Relaxed structures: Ba2AuInO4

In Ba2AuInO4, one Au atom in 4 was replaced by Co or Hg. All runs used one cell of 32 atoms, in which the atoms and the lattice relaxed.

Co substituting for Au in Ba2AuInO4 (P4/mmm), 1 in 4, spin-polarized, relaxed in r2SCAN:
{"group": "I4/mmm", "cell": {"a": 8.328, "c": 16.85}, "sites": [["Au", "2a", 0, 0, 0], ["Au", "4c", 0, 0.5, 0], ["Ba", "16m", 0.2495, 0.2495, 0.1361], ["Co", "2b", 0, 0, 0.5], ["In", "4d", 0, 0.5, 0.25], ["In", "4e", 0, 0, 0.2525], ["O", "4e", 0, 0, 0.1184], ["O", "4e", 0, 0, 0.3953], ["O", "8g", 0, 0.5, 0.1181], ["O", "16n", 0, 0.2492, 0.2532]]}

Co substituting for Au in Ba2AuInO4 (P4/mmm), 1 in 4, spin-polarized, relaxed in PBEsol:
{"group": "I4/mmm", "cell": {"a": 8.282, "c": 16.744}, "sites": [["Au", "2a", 0, 0, 0], ["Au", "4c", 0, 0.5, 0], ["Ba", "16m", 0.2494, 0.2494, 0.1361], ["Co", "2b", 0, 0, 0.5], ["In", "4d", 0, 0.5, 0.25], ["In", "4e", 0, 0, 0.2526], ["O", "4e", 0, 0, 0.1184], ["O", "4e", 0, 0, 0.3957], ["O", "8g", 0, 0.5, 0.1181], ["O", "16n", 0, 0.2492, 0.2536]]}

Co substituting for Au in Ba2AuInO4 (P4/mmm), 1 in 4, spin-polarized, relaxed in HSE06:
{"group": "I4/mmm", "cell": {"a": 8.324, "c": 16.862}, "sites": [["Au", "2b", 0, 0, 0.5], ["Au", "4c", 0, 0.5, 0], ["Ba", "16m", 0.2495, 0.2495, 0.3626], ["Co", "2a", 0, 0, 0], ["In", "4d", 0, 0.5, 0.25], ["In", "4e", 0, 0, 0.2473], ["O", "4e", 0, 0, 0.1055], ["O", "4e", 0, 0, 0.3821], ["O", "8g", 0, 0.5, 0.1177], ["O", "16n", 0, 0.2493, 0.2472]]}

Hg substituting for Au in Ba2AuInO4 (P4/mmm), 1 in 4, spin-polarized, relaxed in r2SCAN:
{"group": "I4/mmm", "cell": {"a": 8.322, "c": 17.346}, "sites": [["Au", "2a", 0, 0, 0], ["Au", "4c", 0, 0.5, 0], ["Ba", "16m", 0.2486, 0.2486, 0.1395], ["Hg", "2b", 0, 0, 0.5], ["In", "4d", 0, 0.5, 0.25], ["In", "4e", 0, 0, 0.2481], ["O", "4e", 0, 0, 0.1159], ["O", "4e", 0, 0, 0.374], ["O", "8g", 0, 0.5, 0.1161], ["O", "16n", 0, 0.2509, 0.247]]}

Hg substituting for Au in Ba2AuInO4 (P4/mmm), 1 in 4, spin-polarized, relaxed in PBEsol:
{"group": "I4/mmm", "cell": {"a": 8.289, "c": 17.157}, "sites": [["Au", "2a", 0, 0, 0], ["Au", "4c", 0, 0.5, 0], ["Ba", "16m", 0.2474, 0.2474, 0.1394], ["Hg", "2b", 0, 0, 0.5], ["In", "4d", 0, 0.5, 0.25], ["In", "4e", 0, 0, 0.2495], ["O", "4e", 0, 0, 0.1164], ["O", "4e", 0, 0, 0.3782], ["O", "8g", 0, 0.5, 0.1166], ["O", "16n", 0, 0.2504, 0.2484]]}

Hg substituting for Au in Ba2AuInO4 (P4/mmm), 1 in 4, spin-polarized, relaxed in HSE06:
{"group": "I4/mmm", "cell": {"a": 8.313, "c": 17.375}, "sites": [["Au", "2b", 0, 0, 0.5], ["Au", "4c", 0, 0.5, 0], ["Ba", "16m", 0.2485, 0.2485, 0.3595], ["Hg", "2a", 0, 0, 0], ["In", "4d", 0, 0.5, 0.25], ["In", "4e", 0, 0, 0.2518], ["O", "4e", 0, 0, 0.1263], ["O", "4e", 0, 0, 0.3847], ["O", "8g", 0, 0.5, 0.1155], ["O", "16n", 0, 0.251, 0.2535]]}
